Relaxed structures from a DFT study of MoO2Cl2 adsorbed on bare Rh(111)

They can include metastable forms and reference structures, such as a clean host or a free molecule. Learned potentials proposed many of the starting structures, and made any amorphous part.

A slab (Cl2MoO2Rh64), relaxed in r2SCAN+rVV10 with the first 32 atoms held:
69
Lattice="10.7142 0 0 -5.3571 9.2788 0 0 0 27" pbc="T T F"
Rh 0 1.546 5
Rh 2.679 1.546 5
Rh 5.357 1.546 5
Rh 8.036 1.546 5
Rh -1.339 3.866 5
Rh 1.339 3.866 5
Rh 4.018 3.866 5
Rh 6.696 3.866 5
Rh -2.679 6.186 5
Rh 0 6.186 5
Rh 2.679 6.186 5
Rh 5.357 6.186 5
Rh -4.018 8.506 5
Rh -1.339 8.506 5
Rh 1.339 8.506 5
Rh 4.018 8.506 5
Rh 1.339 0.773 7.187
Rh 4.018 0.773 7.187
Rh 6.696 0.773 7.187
Rh 9.375 0.773 7.187
Rh 0 3.093 7.187
Rh 2.679 3.093 7.187
Rh 5.357 3.093 7.187
Rh 8.036 3.093 7.187
Rh -1.339 5.413 7.187
Rh 1.339 5.413 7.187
Rh 4.018 5.413 7.187
Rh 6.696 5.413 7.187
Rh -2.679 7.732 7.187
Rh 0 7.732 7.187
Rh 2.679 7.732 7.187
Rh 5.357 7.732 7.187
Rh -0.004 0.006 9.331
Rh 2.676 0.01 9.328
Rh 5.351 0.001 9.33
Rh 8.032 0.001 9.323
Rh 1.345 2.328 9.329
Rh 4.012 2.331 9.342
Rh 6.693 2.327 9.326
Rh -2.68 4.643 9.333
Rh 0.005 4.642 9.331
Rh 5.345 4.638 9.344
Rh -1.337 6.952 9.329
Rh -1.336 2.343 9.362
Rh 2.681 4.639 9.374
Rh -4.012 6.949 9.354
Rh 1.329 6.941 9.371
Rh 4 6.947 9.36
Rh 0 1.542 11.495
Rh 2.665 1.527 11.485
Rh 5.371 1.521 11.477
Rh 8.04 1.54 11.479
Rh -1.342 3.828 11.53
Rh 1.322 3.831 11.544
Rh 6.692 3.85 11.475
Rh -2.734 6.222 11.521
Rh -0.006 6.221 11.511
Rh 5.357 6.208 11.478
Rh -4.031 8.521 11.483
Rh -1.353 8.545 11.478
Rh 1.331 8.539 11.477
Rh 4.023 8.528 11.482
Rh 4.077 3.827 11.609
Rh 2.684 6.263 11.571
Cl -1.428 5.445 13.35
O 2.361 6.182 13.637
Mo 2.264 4.412 13.69
Cl 4.441 3.617 14.029
O 1.199 3.809 14.856

A slab (Cl2MoO2Rh64), relaxed in r2SCAN+rVV10 with the first 32 atoms held:
69
Lattice="10.7142 0 0 -5.3571 9.2788 0 0 0 27" pbc="T T F"
Rh 0 1.546 5
Rh 2.679 1.546 5
Rh 5.357 1.546 5
Rh 8.036 1.546 5
Rh -1.339 3.866 5
Rh 1.339 3.866 5
Rh 4.018 3.866 5
Rh 6.696 3.866 5
Rh -2.679 6.186 5
Rh 0 6.186 5
Rh 2.679 6.186 5
Rh 5.357 6.186 5
Rh -4.018 8.506 5
Rh -1.339 8.506 5
Rh 1.339 8.506 5
Rh 4.018 8.506 5
Rh 1.339 0.773 7.187
Rh 4.018 0.773 7.187
Rh 6.696 0.773 7.187
Rh 9.375 0.773 7.187
Rh 0 3.093 7.187
Rh 2.679 3.093 7.187
Rh 5.357 3.093 7.187
Rh 8.036 3.093 7.187
Rh -1.339 5.413 7.187
Rh 1.339 5.413 7.187
Rh 4.018 5.413 7.187
Rh 6.696 5.413 7.187
Rh -2.679 7.732 7.187
Rh 0 7.732 7.187
Rh 2.679 7.732 7.187
Rh 5.357 7.732 7.187
Rh 0 0.003 9.324
Rh 2.681 0.004 9.325
Rh 8.036 0.018 9.326
Rh 1.338 2.321 9.324
Rh 4.023 2.325 9.326
Rh 6.695 2.337 9.342
Rh -0.014 4.638 9.342
Rh 5.365 4.638 9.343
Rh -1.345 6.952 9.334
Rh 1.336 6.959 9.321
Rh 4.031 6.957 9.325
Rh 5.359 0.02 9.35
Rh -1.349 2.339 9.351
Rh 2.694 4.634 9.353
Rh 8.007 4.628 9.412
Rh -4.006 6.946 9.356
Rh 0.01 1.527 11.48
Rh 2.646 1.537 11.478
Rh 5.351 1.495 11.504
Rh 8.059 1.521 11.483
Rh 1.357 3.878 11.475
Rh 3.964 3.897 11.513
Rh 0.04 6.214 11.462
Rh 2.678 6.208 11.479
Rh 5.327 6.237 11.492
Rh -4.041 8.541 11.479
Rh -1.321 8.528 11.47
Rh 1.354 8.504 11.477
Rh 4.008 8.514 11.48
Rh -1.25 3.825 11.584
Rh -2.68 6.295 11.572
Rh 6.716 3.893 11.7
Cl 5.114 2.941 13.349
O -2.29 6.489 13.608
O -1.086 3.927 13.676
Mo -2.627 4.762 13.688
Cl 6.929 4.357 15.596

A slab (Cl2MoO2Rh64), relaxed in r2SCAN+rVV10 with the first 32 atoms held:
69
Lattice="10.7142 0 0 -5.3571 9.2788 0 0 0 27" pbc="T T F"
Rh 0 1.546 5
Rh 2.679 1.546 5
Rh 5.357 1.546 5
Rh 8.036 1.546 5
Rh -1.339 3.866 5
Rh 1.339 3.866 5
Rh 4.018 3.866 5
Rh 6.696 3.866 5
Rh -2.679 6.186 5
Rh 0 6.186 5
Rh 2.679 6.186 5
Rh 5.357 6.186 5
Rh -4.018 8.506 5
Rh -1.339 8.506 5
Rh 1.339 8.506 5
Rh 4.018 8.506 5
Rh 1.339 0.773 7.187
Rh 4.018 0.773 7.187
Rh 6.696 0.773 7.187
Rh 9.375 0.773 7.187
Rh 0 3.093 7.187
Rh 2.679 3.093 7.187
Rh 5.357 3.093 7.187
Rh 8.036 3.093 7.187
Rh -1.339 5.413 7.187
Rh 1.339 5.413 7.187
Rh 4.018 5.413 7.187
Rh 6.696 5.413 7.187
Rh -2.679 7.732 7.187
Rh 0 7.732 7.187
Rh 2.679 7.732 7.187
Rh 5.357 7.732 7.187
Rh 5.356 0.001 9.332
Rh 1.335 2.323 9.324
Rh 4.023 2.32 9.336
Rh 6.697 2.318 9.328
Rh 9.368 2.314 9.328
Rh 0.002 4.648 9.328
Rh 5.349 4.648 9.329
Rh 8.031 4.642 9.326
Rh 2.675 4.654 9.348
Rh -1.337 6.96 9.328
Rh 6.685 6.962 9.329
Rh -2.678 9.275 9.333
Rh 5.342 9.274 9.35
Rh 1.343 6.978 9.374
Rh 4.003 6.967 9.362
Rh 2.666 9.268 9.371
Rh 0.003 1.563 11.478
Rh 2.662 1.556 11.48
Rh 5.34 1.571 11.486
Rh 8.043 1.596 11.478
Rh -1.346 3.871 11.478
Rh 1.326 3.856 11.479
Rh 4.021 3.854 11.48
Rh 6.694 3.874 11.479
Rh -2.686 6.185 11.48
Rh -0.04 6.157 11.48
Rh 5.386 6.17 11.479
Rh -4.005 8.51 11.48
Rh -1.37 8.505 11.482
Rh 2.68 6.136 11.584
Rh 1.297 8.524 11.631
Rh 4.065 8.532 11.579
O 2.763 6.002 13.65
O 4.175 8.511 13.662
Mo 2.593 7.755 13.781
Cl 0.491 9.095 13.783
Cl 2.338 7.819 16.076

A slab (Cl2MoO2Rh64), relaxed in r2SCAN+rVV10 with the first 32 atoms held:
69
Lattice="10.7142 0 0 -5.3571 9.2788 0 0 0 27" pbc="T T F"
Rh 0 1.546 5
Rh 2.679 1.546 5
Rh 5.357 1.546 5
Rh 8.036 1.546 5
Rh -1.339 3.866 5
Rh 1.339 3.866 5
Rh 4.018 3.866 5
Rh 6.696 3.866 5
Rh -2.679 6.186 5
Rh 0 6.186 5
Rh 2.679 6.186 5
Rh 5.357 6.186 5
Rh -4.018 8.506 5
Rh -1.339 8.506 5
Rh 1.339 8.506 5
Rh 4.018 8.506 5
Rh 1.339 0.773 7.187
Rh 4.018 0.773 7.187
Rh 6.696 0.773 7.187
Rh 9.375 0.773 7.187
Rh 0 3.093 7.187
Rh 2.679 3.093 7.187
Rh 5.357 3.093 7.187
Rh 8.036 3.093 7.187
Rh -1.339 5.413 7.187
Rh 1.339 5.413 7.187
Rh 4.018 5.413 7.187
Rh 6.696 5.413 7.187
Rh -2.679 7.732 7.187
Rh 0 7.732 7.187
Rh 2.679 7.732 7.187
Rh 5.357 7.732 7.187
Rh 1.335 2.328 9.329
Rh 4.016 2.324 9.33
Rh 6.693 2.32 9.326
Rh 9.371 2.322 9.327
Rh -2.682 4.645 9.329
Rh 2.67 4.647 9.327
Rh 0 4.651 9.349
Rh 4.008 6.962 9.334
Rh 6.69 6.963 9.331
Rh 5.348 9.273 9.329
Rh 5.35 4.664 9.362
Rh -1.328 6.954 9.357
Rh 1.338 6.958 9.356
Rh -2.687 9.266 9.354
Rh 0.015 9.268 9.357
Rh 2.687 9.262 9.374
Rh -0.006 1.587 11.477
Rh 2.677 1.561 11.479
Rh 5.339 1.574 11.483
Rh 8.026 1.58 11.481
Rh -1.367 3.849 11.481
Rh 1.342 3.84 11.482
Rh 4.006 3.864 11.492
Rh 6.686 3.863 11.483
Rh 2.689 6.149 11.548
Rh -2.688 6.166 11.48
Rh 5.347 6.15 11.532
Rh -3.986 8.537 11.513
Rh -1.364 8.533 11.481
Rh 4.001 8.543 11.52
Rh -0.08 6.152 11.567
Rh 1.318 8.586 11.575
Cl 5.403 7.779 13.353
Mo 1.58 6.757 13.621
O -0.05 6.084 13.655
O 1.444 8.511 13.672
Cl 2.886 5.864 15.24

A slab (Cl2MoO2Rh64), relaxed in rev-vdW-DF2 with the first 32 atoms held:
69
Lattice="10.7806 0 0 -5.3903 9.3363 0 0 0 27.1674" pbc="T T F"
Rh 0 1.556 5.031
Rh 2.696 1.556 5.031
Rh 5.39 1.556 5.031
Rh 8.086 1.556 5.031
Rh -1.347 3.89 5.031
Rh 1.347 3.89 5.031
Rh 4.043 3.89 5.031
Rh 6.737 3.89 5.031
Rh -2.696 6.224 5.031
Rh 0 6.224 5.031
Rh 2.696 6.224 5.031
Rh 5.39 6.224 5.031
Rh -4.043 8.559 5.031
Rh -1.347 8.559 5.031
Rh 1.347 8.559 5.031
Rh 4.043 8.559 5.031
Rh 1.347 0.778 7.232
Rh 4.043 0.778 7.232
Rh 6.737 0.778 7.232
Rh 9.433 0.778 7.232
Rh 0 3.112 7.232
Rh 2.696 3.112 7.232
Rh 5.39 3.112 7.232
Rh 8.086 3.112 7.232
Rh -1.347 5.447 7.232
Rh 1.347 5.447 7.232
Rh 4.043 5.447 7.232
Rh 6.738 5.447 7.232
Rh -2.696 7.78 7.232
Rh 0 7.78 7.232
Rh 2.696 7.78 7.232
Rh 5.39 7.78 7.232
Rh 5.388 0.002 9.392
Rh 1.342 2.337 9.385
Rh 4.044 2.336 9.392
Rh 6.737 2.333 9.387
Rh 9.426 2.329 9.389
Rh 0 4.677 9.389
Rh 2.69 4.684 9.409
Rh 5.381 4.677 9.388
Rh 8.08 4.671 9.386
Rh -1.347 7.004 9.387
Rh 1.35 7.02 9.435
Rh 4.028 7.011 9.424
Rh 6.726 7.006 9.388
Rh -2.696 9.334 9.392
Rh 2.681 9.325 9.435
Rh 5.375 9.333 9.408
Rh 0.003 1.573 11.55
Rh 1.334 3.878 11.55
Rh 5.42 6.206 11.549
Rh 2.68 1.565 11.552
Rh 5.375 1.582 11.551
Rh 8.089 1.604 11.552
Rh -1.355 3.894 11.552
Rh 4.047 3.876 11.551
Rh 6.735 3.897 11.552
Rh -2.703 6.223 11.552
Rh -0.039 6.196 11.551
Rh -4.029 8.562 11.55
Rh -1.378 8.559 11.552
Rh 2.695 6.172 11.655
Rh 1.307 8.582 11.704
Rh 4.087 8.583 11.657
O 2.782 6.058 13.741
O 4.253 8.565 13.734
Mo 2.647 7.821 13.872
Cl 0.491 9.031 13.892
Cl 2.478 7.957 16.178

A slab (Cl2MoO2Rh64), relaxed in vdW-DF2 with the first 32 atoms held:
69
Lattice="11.1738 0 0 -5.5869 9.6768 0 0 0 28.1583" pbc="T T F"
Rh 0 1.612 5.215
Rh 2.794 1.612 5.215
Rh 5.587 1.612 5.215
Rh 8.381 1.612 5.215
Rh -1.396 4.032 5.215
Rh 1.396 4.032 5.215
Rh 4.19 4.032 5.215
Rh 6.983 4.032 5.215
Rh -2.794 6.451 5.215
Rh 0 6.451 5.215
Rh 2.794 6.451 5.215
Rh 5.587 6.451 5.215
Rh -4.19 8.871 5.215
Rh -1.396 8.871 5.215
Rh 1.396 8.871 5.215
Rh 4.19 8.871 5.215
Rh 1.396 0.806 7.495
Rh 4.19 0.806 7.495
Rh 6.983 0.806 7.495
Rh 9.777 0.806 7.495
Rh 0 3.226 7.495
Rh 2.794 3.226 7.495
Rh 5.587 3.226 7.495
Rh 8.381 3.226 7.495
Rh -1.396 5.645 7.495
Rh 1.396 5.645 7.495
Rh 4.19 5.645 7.495
Rh 6.983 5.645 7.495
Rh -2.794 8.064 7.495
Rh 0 8.064 7.495
Rh 2.794 8.064 7.495
Rh 5.587 8.064 7.495
Rh 1.391 2.423 9.719
Rh 4.191 2.42 9.726
Rh 6.984 2.415 9.723
Rh 9.769 2.413 9.725
Rh 0.001 4.849 9.725
Rh 5.578 4.846 9.724
Rh 8.376 4.841 9.724
Rh -1.393 7.26 9.723
Rh 6.972 7.261 9.724
Rh -2.793 9.676 9.726
Rh 0.004 9.674 9.741
Rh 2.789 4.862 9.753
Rh 1.402 7.283 9.791
Rh 4.175 7.267 9.756
Rh 2.774 9.66 9.79
Rh 5.564 9.669 9.753
Rh 0.008 1.636 11.966
Rh 2.78 1.621 11.967
Rh 5.569 1.649 11.962
Rh 8.382 1.67 11.966
Rh -1.406 4.037 11.973
Rh 1.38 4.013 11.966
Rh 4.196 4.013 11.967
Rh 6.981 4.04 11.971
Rh -2.802 6.449 11.971
Rh -0.049 6.421 11.966
Rh 5.619 6.433 11.961
Rh -4.171 8.875 11.967
Rh -1.436 8.868 11.962
Rh 2.793 6.381 12.06
Rh 4.251 8.905 12.06
Rh 1.349 8.898 12.212
O 2.818 6.351 14.239
O 4.287 8.893 14.24
Mo 2.708 8.111 14.498
Cl 0.548 9.37 14.528
Cl 2.558 8.191 16.841

A slab (Cl2MoO2Rh64), relaxed in rev-vdW-DF2 with the first 32 atoms held:
69
Lattice="10.7806 0 0 -5.3903 9.3363 0 0 0 27.1674" pbc="T T F"
Rh 0 1.556 5.031
Rh 2.696 1.556 5.031
Rh 5.39 1.556 5.031
Rh 8.086 1.556 5.031
Rh -1.347 3.89 5.031
Rh 1.347 3.89 5.031
Rh 4.043 3.89 5.031
Rh 6.737 3.89 5.031
Rh -2.696 6.224 5.031
Rh 0 6.224 5.031
Rh 2.696 6.224 5.031
Rh 5.39 6.224 5.031
Rh -4.043 8.559 5.031
Rh -1.347 8.559 5.031
Rh 1.347 8.559 5.031
Rh 4.043 8.559 5.031
Rh 1.347 0.778 7.232
Rh 4.043 0.778 7.232
Rh 6.737 0.778 7.232
Rh 9.433 0.778 7.232
Rh 0 3.112 7.232
Rh 2.696 3.112 7.232
Rh 5.39 3.112 7.232
Rh 8.086 3.112 7.232
Rh -1.347 5.447 7.232
Rh 1.347 5.447 7.232
Rh 4.043 5.447 7.232
Rh 6.738 5.447 7.232
Rh -2.696 7.78 7.232
Rh 0 7.78 7.232
Rh 2.696 7.78 7.232
Rh 5.39 7.78 7.232
Rh 1.342 2.342 9.389
Rh 4.04 2.338 9.389
Rh 6.734 2.335 9.386
Rh 9.428 2.337 9.386
Rh -0.001 4.681 9.411
Rh 2.686 4.675 9.386
Rh 5.382 4.692 9.418
Rh 8.08 4.674 9.388
Rh -1.337 6.998 9.416
Rh 1.345 7.002 9.417
Rh 4.032 7.005 9.395
Rh 6.731 7.006 9.393
Rh -2.705 9.325 9.411
Rh 0.014 9.326 9.416
Rh 2.701 9.32 9.433
Rh 5.381 9.332 9.391
Rh -0.006 1.595 11.55
Rh 2.694 1.57 11.55
Rh 5.371 1.585 11.555
Rh 8.077 1.591 11.552
Rh -1.376 3.872 11.552
Rh 1.351 3.865 11.555
Rh 4.03 3.888 11.562
Rh 6.727 3.887 11.555
Rh -2.706 6.205 11.55
Rh -0.079 6.189 11.643
Rh 2.706 6.187 11.611
Rh 5.38 6.187 11.6
Rh -4.01 8.59 11.584
Rh -1.372 8.586 11.552
Rh 1.328 8.638 11.649
Rh 4.026 8.595 11.59
Cl 5.434 7.823 13.425
O -0.076 6.14 13.743
Mo 1.565 6.813 13.704
O 1.435 8.578 13.76
Cl 2.887 5.909 15.312

A slab (Cl2MoO2Rh64), relaxed in vdW-DF2 with the first 32 atoms held:
69
Lattice="11.1738 0 0 -5.5869 9.6768 0 0 0 28.1583" pbc="T T F"
Rh 0 1.612 5.215
Rh 2.794 1.612 5.215
Rh 5.587 1.612 5.215
Rh 8.381 1.612 5.215
Rh -1.396 4.032 5.215
Rh 1.396 4.032 5.215
Rh 4.19 4.032 5.215
Rh 6.983 4.032 5.215
Rh -2.794 6.451 5.215
Rh 0 6.451 5.215
Rh 2.794 6.451 5.215
Rh 5.587 6.451 5.215
Rh -4.19 8.871 5.215
Rh -1.396 8.871 5.215
Rh 1.396 8.871 5.215
Rh 4.19 8.871 5.215
Rh 1.396 0.806 7.495
Rh 4.19 0.806 7.495
Rh 6.983 0.806 7.495
Rh 9.777 0.806 7.495
Rh 0 3.226 7.495
Rh 2.794 3.226 7.495
Rh 5.587 3.226 7.495
Rh 8.381 3.226 7.495
Rh -1.396 5.645 7.495
Rh 1.396 5.645 7.495
Rh 4.19 5.645 7.495
Rh 6.983 5.645 7.495
Rh -2.794 8.064 7.495
Rh 0 8.064 7.495
Rh 2.794 8.064 7.495
Rh 5.587 8.064 7.495
Rh 1.394 2.428 9.722
Rh 4.189 2.424 9.725
Rh 6.979 2.42 9.721
Rh 9.773 2.42 9.722
Rh 8.374 4.843 9.724
Rh 0 4.851 9.745
Rh 2.785 4.85 9.728
Rh 4.176 7.258 9.739
Rh 6.975 7.262 9.731
Rh 5.579 9.669 9.727
Rh 5.576 4.87 9.766
Rh -1.38 7.25 9.76
Rh 1.396 7.255 9.764
Rh -2.806 9.661 9.757
Rh 0.02 9.664 9.76
Rh 2.804 9.654 9.778
Rh 2.795 1.63 11.968
Rh 5.567 1.644 11.972
Rh -0.002 1.659 11.963
Rh 8.374 1.654 11.97
Rh -1.429 4.007 11.968
Rh 1.399 4.001 11.962
Rh 4.178 4.023 11.986
Rh 6.974 4.026 11.974
Rh -2.805 6.428 11.964
Rh 5.577 6.4 12.027
Rh -4.143 8.912 12.005
Rh -1.418 8.899 11.971
Rh 4.169 8.917 11.998
Rh -0.097 6.413 12.054
Rh 2.805 6.405 12.109
Rh 1.37 8.966 12.067
Cl 5.649 8.134 13.95
O 0.088 6.284 14.228
Mo 1.734 6.989 14.25
O 1.59 8.772 14.245
Cl 3.042 6.129 15.944
